Relaxed surfaces of MnCoSn4 (I422)

Miller indices refer to the conventional cell with roughly a = 6.6 Å, c = 5.4 Å. A slab's termination, or an adsorbate's site, needn't be the most stable one. Unless it was free, the lattice is the bulk crystal's, which may come from another functional.

A (110) slab (4 Co, 4 Mn and 16 Sn atoms), relaxed in RPBE with the first 12 atoms held:
24
Lattice="5.4255 0 0 0 9.4249 0 0 0 22.1763" pbc="T T F"
Sn 1.356 2.356 5.754
Sn 4.069 7.069 5.754
Mn 2.713 0 6.696
Mn 0 4.712 6.696
Co 0 0 6.908
Co 2.713 4.712 6.908
Sn 4.069 2.356 7.217
Sn 1.356 7.069 7.217
Sn 1.356 0.828 9.074
Sn 1.356 3.885 9.074
Sn 4.069 5.54 9.074
Sn 4.069 8.597 9.074
Sn 4.069 2.356 10.595
Sn 1.356 7.069 10.595
Mn 0 0 11.392
Co 2.713 0 11.369
Co 0 4.712 11.369
Mn 2.713 4.712 11.392
Sn 1.356 2.356 12.339
Sn 4.069 7.069 12.339
Sn 4.039 0.787 13.815
Sn 4.099 3.926 13.815
Sn 1.326 5.499 13.815
Sn 1.387 8.638 13.815

A (110) slab with H added as an adsorbate (4 Co, 1 H, 4 Mn and 16 Sn atoms, net moment 0.1 μB), relaxed in RPBE with the first 12 atoms held:
25
Lattice="5.4255 0 0 0 9.4249 0 0 0 22.1763" pbc="T T F"
Sn 4.039 0.788 5.821
Sn 4.099 3.924 5.821
Sn 1.327 5.501 5.821
Sn 1.386 8.637 5.821
Sn 1.356 2.356 7.317
Sn 4.069 7.069 7.317
Mn 0 0 8.246
Co 2.713 0 8.246
Co 0 4.712 8.246
Mn 2.713 4.712 8.246
Sn 4.069 2.356 9.074
Sn 1.356 7.069 9.074
Sn 4.092 5.555 10.528
Sn 1.33 0.858 10.586
Sn 1.39 3.846 10.603
Sn 4.041 8.611 10.58
Sn 1.37 7.055 12.281
Sn 4.161 2.333 12.577
Co 2.775 4.771 12.71
Co 5.418 9.35 12.773
Mn 5.417 4.75 12.913
Mn 2.633 0.04 12.98
Sn 4.075 7.095 13.811
H 1.113 9.349 13.936
Sn 1.524 2.679 14.077

A (110) slab (4 Co, 4 Mn and 16 Sn atoms), relaxed in RPBE with the first 12 atoms held:
24
Lattice="5.4255 0 0 0 9.4249 0 0 0 22.1763" pbc="T T F"
Sn 4.039 0.788 5.821
Sn 4.099 3.924 5.821
Sn 1.327 5.501 5.821
Sn 1.386 8.637 5.821
Sn 1.356 2.356 7.317
Sn 4.069 7.069 7.317
Mn 0 0 8.246
Co 2.713 0 8.246
Co 0 4.712 8.246
Mn 2.713 4.712 8.246
Sn 4.069 2.356 9.074
Sn 1.356 7.069 9.074
Sn 1.351 0.843 10.571
Sn 1.36 3.862 10.57
Sn 4.064 5.557 10.571
Sn 4.075 8.577 10.569
Sn 4.071 2.349 12.445
Sn 1.357 7.061 12.444
Co 2.712 4.704 12.73
Co 0.003 9.419 12.731
Mn 0 4.706 12.94
Mn 2.714 9.418 12.944
Sn 1.357 2.35 13.894
Sn 4.068 7.06 13.893

A (110) slab (6 Co, 6 Mn and 24 Sn atoms), relaxed in r2SCAN with the first 12 atoms held:
36
Lattice="5.3704 0 0 0 9.3336 0 0 0 26.7739" pbc="T T F"
Sn 1.343 0.827 11.807
Sn 1.343 3.84 11.807
Sn 4.028 5.494 11.807
Sn 4.028 8.507 11.807
Sn 4.028 2.333 13.313
Sn 1.343 7 13.313
Mn 0 0 14.14
Co 2.685 0 14.14
Co 0 4.667 14.14
Mn 2.685 4.667 14.14
Sn 1.343 2.333 14.967
Sn 4.028 7 14.967
Sn 4.055 0.767 7.086
Sn 4.001 3.9 7.086
Sn 1.37 5.434 7.086
Sn 1.315 8.567 7.086
Sn 1.343 2.333 8.538
Sn 4.028 7 8.538
Co 0 0 9.532
Mn 2.685 0 9.512
Mn 0 4.667 9.512
Co 2.685 4.667 9.532
Sn 4.028 2.333 10.198
Sn 1.343 7 10.198
Sn 4.026 0.842 16.451
Sn 4.03 3.825 16.451
Sn 1.341 5.509 16.451
Sn 1.344 8.492 16.451
Sn 1.343 2.333 18.257
Sn 4.028 7 18.257
Co 0 0 18.574
Co 2.685 4.667 18.574
Mn 2.685 0 18.869
Mn 0 4.667 18.869
Sn 4.028 2.333 19.75
Sn 1.343 7 19.75

A (101) slab (6 Co, 6 Mn and 24 Sn atoms), relaxed in r2SCAN with the first 12 atoms held:
36
Lattice="6.5999 0 0 0 8.5088 0 0 0 25.4319" pbc="T T F"
Sn 2.235 0.021 11.306
Sn 5.535 4.275 11.306
Co 0 1.695 11.675
Co 3.3 5.949 11.675
Sn 2.235 3.368 12.044
Sn 5.535 7.623 12.044
Sn 4.365 1.716 13.388
Sn 1.065 5.97 13.388
Mn 0 3.39 13.757
Mn 3.3 7.644 13.757
Sn 1.065 0.809 14.126
Sn 4.365 5.063 14.126
Sn 5.162 0.581 7.165
Sn 1.862 4.835 7.165
Sn 2.081 0.014 7.628
Sn 5.381 4.268 7.628
Co 3.342 2.582 7.79
Co 0.042 6.836 7.79
Sn 1.015 2.52 9.093
Sn 4.314 6.774 9.093
Mn 3.312 4.235 9.651
Mn 0.013 8.49 9.651
Sn 4.398 1.657 9.988
Sn 1.098 5.912 9.988
Sn 2.212 3.427 15.412
Sn 5.512 7.682 15.412
Co 3.308 0.864 15.768
Co 0.008 5.119 15.768
Sn 5.648 2.571 16.288
Sn 2.349 6.825 16.288
Mn 3.279 2.535 17.773
Mn 6.579 6.789 17.773
Sn 1.248 0.797 17.852
Sn 4.548 5.051 17.852
Sn 4.678 0.253 18.226
Sn 1.378 4.508 18.226

A (112) slab (10 Co, 10 Mn and 40 Sn atoms), relaxed in r2SCAN:
60
Lattice="9.3336 0 0 0 10.7684 0 0 0 25.0924" pbc="T T F"
Sn 7.129 0.132 7.023
Sn 7.129 5.516 7.023
Sn 0.669 4.021 7.795
Sn 3.995 4.056 7.789
Sn 0.669 9.406 7.795
Sn 3.995 9.44 7.789
Mn 4.716 1.398 8.006
Mn 4.716 6.783 8.006
Co 9.233 1.364 8.222
Co 9.233 6.749 8.222
Sn 7.046 2.805 8.5
Sn 7.046 8.19 8.5
Sn 2.298 1.312 9.207
Sn 2.298 6.696 9.207
Sn 5.474 5.339 10.22
Sn 8.493 5.333 10.243
Sn 5.474 10.723 10.22
Sn 8.493 10.717 10.243
Mn 0.003 2.671 10.317
Co 4.669 2.688 10.259
Mn 0.003 8.055 10.317
Co 4.669 8.072 10.259
Sn 2.35 4.059 10.849
Sn 2.35 9.443 10.849
Sn 6.963 2.65 11.75
Sn 6.963 8.034 11.75
Sn 0.866 1.325 12.546
Sn 3.807 1.325 12.546
Mn 4.623 4.017 12.546
Co 9.319 4.017 12.546
Sn 0.866 6.71 12.546
Sn 3.807 6.71 12.546
Mn 4.623 9.402 12.546
Co 9.319 9.402 12.546
Sn 6.963 0.001 13.342
Sn 6.963 5.385 13.342
Sn 2.35 3.976 14.243
Sn 2.35 9.36 14.243
Sn 8.493 2.702 14.849
Co 4.669 5.347 14.833
Mn 0.003 5.364 14.776
Sn 8.493 8.086 14.849
Mn 0.003 10.748 14.776
Co 4.669 10.731 14.833
Sn 5.474 2.696 14.873
Sn 5.474 8.08 14.873
Sn 2.298 1.339 15.886
Sn 2.298 6.723 15.886
Sn 7.046 5.229 16.592
Sn 7.046 10.614 16.592
Co 9.233 1.286 16.871
Co 9.233 6.67 16.871
Mn 4.716 1.252 17.086
Mn 4.716 6.636 17.086
Sn 0.669 4.013 17.297
Sn 3.995 3.979 17.303
Sn 0.669 9.398 17.297
Sn 3.995 9.363 17.303
Sn 7.129 2.519 18.069
Sn 7.129 7.903 18.069

A (100) slab (4 Co, 4 Mn and 16 Sn atoms), relaxed in r2SCAN:
24
Lattice="5.3704 0 0 0 6.5999 0 0 0 26.3104" pbc="T T F"
Sn 1.741 1.971 7.069
Sn 3.629 4.629 7.069
Mn 0 0 8.153
Co 2.685 0 8.489
Sn 4.05 2.254 9.094
Sn 1.321 4.346 9.094
Sn 1.363 1.083 10.435
Sn 4.008 5.517 10.435
Co 0 3.3 11.39
Mn 2.685 3.3 11.522
Sn 4.016 1.073 12.568
Sn 1.354 5.527 12.568
Sn 1.331 2.227 13.742
Sn 4.04 4.373 13.742
Mn 0 0 14.789
Co 2.685 0 14.921
Sn 4.048 2.217 15.875
Sn 1.323 4.383 15.875
Sn 1.365 1.046 17.217
Sn 4.005 5.554 17.217
Co 0 3.3 17.822
Mn 2.685 3.3 18.156
Sn 4.426 1.329 19.24
Sn 0.945 5.27 19.24

A (110) slab (6 Co, 6 Mn and 24 Sn atoms), relaxed in r2SCAN:
36
Lattice="5.3704 0 0 0 9.3336 0 0 0 28.2805" pbc="T T F"
Sn 4.323 0.715 7.237
Sn 3.723 3.957 7.24
Sn 1.341 2.329 8.429
Sn 4.032 7.008 8.385
Mn 2.715 0.016 9.482
Mn 5.343 4.651 9.479
Co 5.359 0.078 9.643
Co 2.696 4.589 9.642
Sn 1.346 7 9.93
Sn 4.027 2.334 10.25
Sn 1.347 0.838 11.822
Sn 1.338 3.827 11.823
Sn 4.012 5.524 11.831
Sn 4.044 8.475 11.831
Sn 1.343 6.999 13.222
Sn 4.028 2.333 13.321
Co 0 4.674 14.14
Mn 2.685 4.682 14.14
Mn 0 9.317 14.14
Co 2.685 9.325 14.14
Sn 1.342 2.333 14.96
Sn 4.028 6.999 15.059
Sn 1.359 5.524 16.45
Sn 1.326 8.475 16.45
Sn 4.023 0.838 16.458
Sn 4.033 3.827 16.458
Sn 1.343 2.334 18.03
Sn 4.025 7 18.351
Co 0.011 0.078 18.638
Co 2.675 4.589 18.638
Mn 2.655 0.016 18.799
Mn 0.028 4.651 18.802
Sn 4.03 2.329 19.851
Sn 1.338 7.008 19.895
Sn 1.048 0.715 21.044
Sn 1.647 3.957 21.04

A (321) slab (12 Co, 12 Mn and 48 Sn atoms), relaxed in r2SCAN with the first 30 atoms held:
72
Lattice="10.7684 0 0 1.3115 12.538 0 0 0 24.5221" pbc="T T F"
Sn 2.692 2.045 10.353
Sn 8.076 2.045 10.353
Mn 5.357 12.115 10.452
Mn 10.741 12.115 10.452
Sn 2.725 5.463 10.605
Sn 8.11 5.463 10.605
Sn 5.337 4.068 11.165
Sn 10.721 4.068 11.165
Co 4.017 9.955 11.318
Co 9.402 9.955 11.318
Sn 5.37 7.487 11.417
Sn 10.755 7.487 11.417
Sn 1.325 10.262 12.085
Sn 6.71 10.262 12.085
Mn 2.678 7.794 12.184
Mn 8.062 7.794 12.184
Sn 5.431 1.143 12.338
Sn 10.815 1.143 12.338
Sn 3.97 12.286 12.897
Sn 9.354 12.286 12.897
Sn 2.692 3.166 13.149
Sn 8.076 3.166 13.149
Co 1.339 5.634 13.051
Co 6.723 5.634 13.051
Sn 4.031 5.942 13.818
Sn 9.415 5.942 13.818
Mn 5.384 3.474 13.917
Mn 10.768 3.474 13.917
Sn 4.065 9.36 14.07
Sn 9.449 9.36 14.07
Sn 1.182 1.503 7.122
Sn 6.566 1.503 7.122
Sn 3.982 0.1 7.661
Sn 9.365 0.1 7.661
Sn 4.026 3.587 7.921
Sn 9.41 3.587 7.921
Co 2.701 5.941 8.138
Co 8.085 5.941 8.138
Sn 5.425 6.339 8.397
Sn 10.809 6.339 8.397
Mn 1.323 3.816 8.724
Mn 6.707 3.816 8.724
Sn 5.4 9.805 8.817
Sn 10.785 9.805 8.816
Sn 2.688 8.394 9.287
Sn 8.072 8.394 9.287
Sn 2.641 11.877 9.555
Sn 8.026 11.877 9.555
Co 5.332 1.74 9.682
Co 10.716 1.74 9.682
Sn 1.274 7.988 14.538
Sn 6.658 7.988 14.538
Co 4.027 1.325 14.615
Co 9.411 1.325 14.615
Sn 1.273 11.593 15.257
Sn 6.657 11.593 15.257
Sn 1.409 1.728 15.713
Sn 6.793 1.728 15.713
Mn 3.977 11.766 15.654
Mn 9.361 11.766 15.654
Sn 1.342 5.053 15.85
Sn 6.725 5.053 15.85
Co 2.624 9.526 16.281
Co 8.009 9.526 16.281
Sn 4.145 3.266 16.504
Sn 9.53 3.266 16.504
Sn 3.923 7.159 16.821
Sn 9.307 7.158 16.82
Mn 1.262 7.549 17.265
Mn 6.646 7.549 17.265
Sn 5.179 9.909 17.368
Sn 10.563 9.909 17.369

A (321) slab (12 Co, 12 Mn and 48 Sn atoms, net moment 0.7 μB), relaxed in r2SCAN with the first 28 atoms held:
72
Lattice="10.7684 0 0 1.3115 12.538 0 0 0 24.6756" pbc="T T F"
Mn 4.017 11.692 10.452
Mn 9.402 11.692 10.452
Sn 1.386 5.04 10.605
Sn 6.77 5.04 10.605
Sn 3.998 3.645 11.165
Sn 9.382 3.645 11.165
Co 2.678 9.532 11.318
Co 8.062 9.532 11.318
Sn 4.031 7.064 11.417
Sn 9.415 7.064 11.417
Sn 5.37 9.839 12.085
Sn 10.755 9.839 12.085
Mn 1.339 7.371 12.184
Mn 6.723 7.371 12.184
Sn 4.092 0.72 12.338
Sn 9.476 0.72 12.338
Sn 2.631 11.863 12.897
Sn 8.015 11.863 12.897
Sn 1.353 2.743 13.149
Sn 6.737 2.743 13.149
Co 5.384 5.211 13.051
Co 10.768 5.211 13.051
Sn 2.692 5.519 13.818
Sn 8.076 5.519 13.818
Mn 4.045 3.051 13.917
Mn 9.429 3.051 13.917
Sn 2.725 8.937 14.07
Sn 8.11 8.937 14.07
Sn 5.312 1.086 7.133
Sn 9.69 12.281 7.64
Sn 4.003 12.187 7.672
Sn 2.714 3.114 7.856
Sn 8.049 3.082 7.94
Co 1.362 5.481 8.127
Co 6.759 5.477 8.134
Sn 4.079 5.884 8.415
Sn 9.458 5.885 8.379
Mn 5.359 3.395 8.722
Mn 10.76 3.4 8.701
Sn 4.031 9.329 8.85
Sn 9.365 9.4 8.811
Sn 6.725 7.938 9.266
Sn 1.278 7.952 9.267
Sn 6.68 11.425 9.445
Sn 1.32 11.433 9.466
Co 4.024 1.313 9.687
Co 9.341 1.33 9.69
Sn 1.351 1.54 10.178
Sn 6.704 1.548 10.27
Sn 10.695 7.522 14.549
Co 2.664 0.898 14.611
Co 8.094 0.901 14.64
Sn 5.326 7.564 14.551
Sn 10.72 11.059 15.014
Sn 5.335 11.158 15.188
Mn 8.045 11.332 15.632
Sn 10.74 1.254 15.731
Mn 2.643 11.345 15.661
Sn 5.442 1.269 15.753
Sn 10.897 4.574 15.884
Sn 5.312 4.655 15.863
Co 1.279 9.1 16.294
Co 6.66 9.114 16.283
Sn 8.066 3.269 16.364
Sn 2.763 2.795 16.498
Sn 2.586 6.758 16.866
Sn 7.971 6.774 16.853
Mn 5.301 7.121 17.284
Mn 10.697 7.134 17.276
Sn 9.313 9.551 17.338
Sn 8.14 0.497 17.445
Sn 3.872 9.5 17.353

A (211) slab (8 Co, 8 Mn and 32 Sn atoms), relaxed in r2SCAN with the first 24 atoms held:
48
Lattice="8.5088 0 0 1.7297 10.6285 0 0 0 23.3332" pbc="T T F"
Co 3.424 4.898 9.727
Co 4.289 10.212 9.727
Sn 6.793 1.588 9.956
Sn 7.658 6.903 9.956
Sn 0.844 3.947 10.333
Sn 1.709 9.261 10.333
Sn 3.446 2.167 10.414
Sn 4.31 7.481 10.414
Sn 6.005 4.525 10.791
Sn 6.87 9.84 10.791
Mn 0.865 1.216 11.02
Mn 1.73 6.53 11.02
Co 7.679 2.849 12.313
Co 8.544 8.163 12.313
Sn 3.403 4.853 12.542
Sn 4.268 10.168 12.542
Sn 5.098 1.898 12.919
Sn 5.963 7.212 12.919
Sn 7.7 0.118 13.001
Sn 8.565 5.432 13.001
Sn 1.751 2.476 13.377
Sn 2.616 7.791 13.377
Mn 5.984 4.481 13.607
Mn 6.849 9.795 13.607
Sn 2.601 3.746 7.312
Sn 3.466 9.06 7.312
Co 6.784 1.638 7.443
Co 7.649 6.953 7.443
Sn 7.669 4.193 7.601
Sn 8.534 9.507 7.601
Sn 4.274 0.71 7.683
Sn 5.139 6.025 7.683
Sn 0.856 1.273 8.096
Sn 1.721 6.587 8.096
Mn 5.092 3.305 8.462
Mn 5.957 8.619 8.462
Co 3.414 0.816 14.712
Co 4.279 6.13 14.712
Sn 7.637 2.838 15.222
Sn 8.502 8.152 15.222
Sn 4.373 3.413 15.689
Sn 1.82 5.189 15.674
Sn 5.238 8.727 15.689
Sn 2.685 10.503 15.674
Mn 1.82 2.411 16.104
Mn 2.685 7.725 16.104
Sn 5.629 0.408 16.165
Sn 6.494 5.722 16.165

A (111) slab (12 Co, 12 Mn and 48 Sn atoms), relaxed in r2SCAN:
72
Lattice="9.3336 0 0 0 14.2295 0 0 0 24.8478" pbc="T T F"
Sn 5.177 1.15 7.015
Sn 8.503 1.602 7.215
Sn 7.16 4.526 7.599
Sn 2.418 11.732 7.723
Sn 2.364 0.577 8.039
Mn 4.79 6.093 8.109
Mn 0.062 13.324 8.122
Sn 7.054 7.685 8.29
Co 9.166 6.08 8.446
Co 4.536 13.197 8.369
Sn 3.943 3.459 8.696
Sn 0.807 3.627 8.789
Sn 5.388 10.648 8.798
Sn 8.63 10.662 8.825
Sn 2.296 6.712 9.008
Sn 6.951 13.654 9.191
Mn 4.669 0.973 9.848
Co 4.743 8.104 9.842
Mn 0.008 8.159 9.842
Co 0.002 1.056 9.873
Sn 2.378 9.619 9.901
Sn 7.024 2.543 9.962
Sn 5.499 5.515 10.698
Sn 0.836 12.669 10.677
Sn 8.451 5.565 10.832
Sn 3.793 12.643 10.755
Sn 2.331 1.566 11.16
Sn 7.015 8.632 11.253
Co 4.683 3.026 11.498
Mn 4.639 10.093 11.543
Mn 9.321 3.058 11.579
Sn 2.334 4.699 11.582
Co 9.329 10.178 11.555
Sn 6.986 11.719 11.716
Sn 5.538 0.45 12.414
Sn 8.502 0.509 12.419
Sn 0.871 7.615 12.434
Sn 3.835 7.556 12.429
Sn 2.319 10.576 13.132
Sn 7.001 3.367 13.266
Co 0.016 5.039 13.349
Mn 4.654 5.007 13.269
Co 4.662 12.117 13.293
Mn 9.305 12.202 13.305
Sn 2.348 13.663 13.595
Sn 6.998 6.5 13.688
Sn 3.784 2.5 14.016
Sn 0.832 2.55 14.149
Sn 8.46 9.651 14.092
Sn 5.502 9.626 14.171
Sn 2.357 5.523 14.886
Sn 7.045 12.676 14.946
Co 4.669 7.01 14.974
Mn 0.002 7.092 14.999
Mn 4.675 14.135 15.006
Co 0.076 14.191 15.007
Sn 2.284 8.64 15.656
Sn 6.963 1.353 15.84
Sn 0.721 11.647 16.05
Sn 3.961 11.633 16.023
Sn 5.474 4.438 16.059
Sn 8.611 4.607 16.152
Co 4.499 1.986 16.402
Co 9.203 9.098 16.479
Sn 2.387 0.381 16.558
Mn 0.123 1.973 16.739
Mn 4.729 8.97 16.725
Sn 7.03 7.487 16.809
Sn 7.084 10.562 17.122
Sn 2.493 3.539 17.25
Sn 3.836 6.463 17.633
Sn 0.511 6.916 17.833

A (201) slab (8 Co, 8 Mn and 32 Sn atoms), relaxed in r2SCAN:
48
Lattice="6.5999 0 0 0 12.6064 0 0 0 24.53" pbc="T T F"
Sn 5.237 2.994 6.852
Sn 4.589 9.585 6.967
Mn 0.07 7.976 7.504
Sn 4.793 5.963 7.639
Sn 5.143 12.36 7.577
Co 3.272 1.575 7.759
Sn 1.581 12.102 7.83
Sn 1.713 5.901 8.072
Sn 0.935 2.39 8.706
Mn 3.29 3.897 8.767
Sn 2.373 8.838 8.771
Co 0.032 10.269 8.882
Sn 5.481 7.993 9.984
Sn 4.385 1.677 10.053
Mn 0.013 0.018 10.194
Co 3.313 6.341 10.279
Sn 5.49 4.57 10.362
Sn 4.426 10.86 10.398
Sn 2.158 4.015 11.265
Sn 1.128 10.295 11.287
Co 6.592 2.271 11.492
Mn 3.295 8.582 11.574
Sn 2.243 0.591 11.722
Sn 1.054 6.905 11.681
Sn 4.353 6.262 12.845
Sn 5.543 12.577 12.804
Mn 6.595 4.586 12.951
Co 3.292 10.897 13.034
Sn 4.428 2.873 13.239
Sn 5.458 9.153 13.261
Sn 1.126 2.308 14.128
Co 0.014 6.827 14.246
Sn 2.19 8.598 14.164
Mn 3.313 0.543 14.332
Sn 2.182 5.175 14.541
Sn 1.086 11.491 14.473
Co 3.332 2.899 15.644
Sn 5.673 4.329 15.755
Mn 6.59 9.271 15.759
Sn 4.235 10.778 15.82
Sn 5.013 7.267 16.454
Sn 4.881 1.066 16.695
Co 6.572 11.593 16.767
Sn 1.843 0.808 16.948
Sn 1.493 7.205 16.887
Mn 3.37 5.192 17.022
Sn 1.289 3.583 17.559
Sn 1.937 10.174 17.674

A (210) slab (8 Co, 8 Mn and 32 Sn atoms), relaxed in r2SCAN:
48
Lattice="5.3704 0 0 0 14.7578 0 0 0 25.5633" pbc="T T F"
Sn 4.254 8.588 7.195
Sn 3.817 0.77 7.518
Sn 3.995 5.568 7.475
Mn 5.336 3.113 7.619
Co 2.73 3.114 7.995
Sn 4.019 11.686 7.981
Sn 1.365 13.13 8.422
Sn 1.308 5.118 8.903
Sn 1.326 9.725 8.888
Sn 1.301 1.357 9.341
Mn 2.732 7.398 9.254
Co 5.34 7.361 9.37
Sn 4.036 3.031 10.196
Sn 4.037 14.235 10.288
Mn 0.013 11.745 10.531
Co 2.709 11.754 10.52
Sn 4.039 9.362 10.599
Sn 4.009 5.859 11.188
Sn 1.34 7.451 11.673
Co 0.01 1.416 11.911
Sn 1.341 3.971 11.903
Sn 1.358 13.735 11.909
Mn 2.676 1.432 11.955
Sn 1.349 10.28 12.542
Sn 4.034 11.858 13.019
Mn 5.361 5.948 13.607
Sn 4.026 3.41 13.659
Co 2.695 5.964 13.651
Sn 4.043 8.403 13.653
Sn 4.026 14.688 13.889
Sn 1.324 1.521 14.374
Co 0.024 10.384 15.041
Mn 2.698 10.394 15.031
Sn 1.353 12.777 14.963
Sn 1.352 7.903 15.274
Sn 1.351 4.349 15.366
Co 2.655 0.019 16.193
Sn 3.986 6.024 16.221
Mn 0.047 14.74 16.308
Sn 3.994 2.262 16.659
Sn 4.012 12.413 16.674
Sn 4.051 9.009 17.14
Co 0.045 4.266 17.567
Sn 1.333 10.452 17.58
Mn 2.651 4.268 17.943
Sn 1.133 6.61 18.043
Sn 1.31 1.812 18.087
Sn 1.569 13.55 18.367

A (111) slab (6 Co, 6 Mn and 24 Sn atoms, net moment 0.4 μB), relaxed in r2SCAN with the first 15 atoms held:
36
Lattice="8.5088 0 0 3.3895 7.8045 0 0 0 24.2237" pbc="T T F"
Sn 2.539 4.456 10.038
Sn 0.844 1.542 10.663
Sn 7.7 4.062 10.663
Sn 6.005 1.148 11.287
Co 3.424 2.246 11.543
Mn 9.374 6.148 11.543
Sn 6.793 7.246 11.8
Sn 5.098 4.333 12.424
Sn 3.446 6.852 12.424
Sn 1.751 3.939 13.048
Mn 1.73 1.135 13.305
Co 7.679 5.037 13.305
Sn 7.658 2.232 13.561
Sn 4.31 1.838 14.185
Sn 9.353 7.124 14.185
Sn 4.597 3.733 7.041
Sn 10.989 6.34 7.184
Sn 9.259 3.53 7.661
Mn 0.732 0.611 8.094
Sn 6.719 1.697 8.143
Co 6.808 4.388 8.341
Sn 3.412 1.395 8.727
Sn 8.419 6.537 8.763
Sn 5.082 6.118 9.201
Mn 5.096 3.341 9.865
Co 11.033 7.241 9.884
Sn 5.94 6.752 14.944
Co 0.051 0.106 15.015
Mn 6.034 3.946 15.075
Sn 8.629 4.664 15.948
Sn 1.835 2.102 16.042
Sn 3.761 5.135 16.243
Sn 7.002 1.82 16.619
Co 4.425 2.692 16.554
Mn 10.273 6.833 16.737
Sn 4.352 0.099 17.048
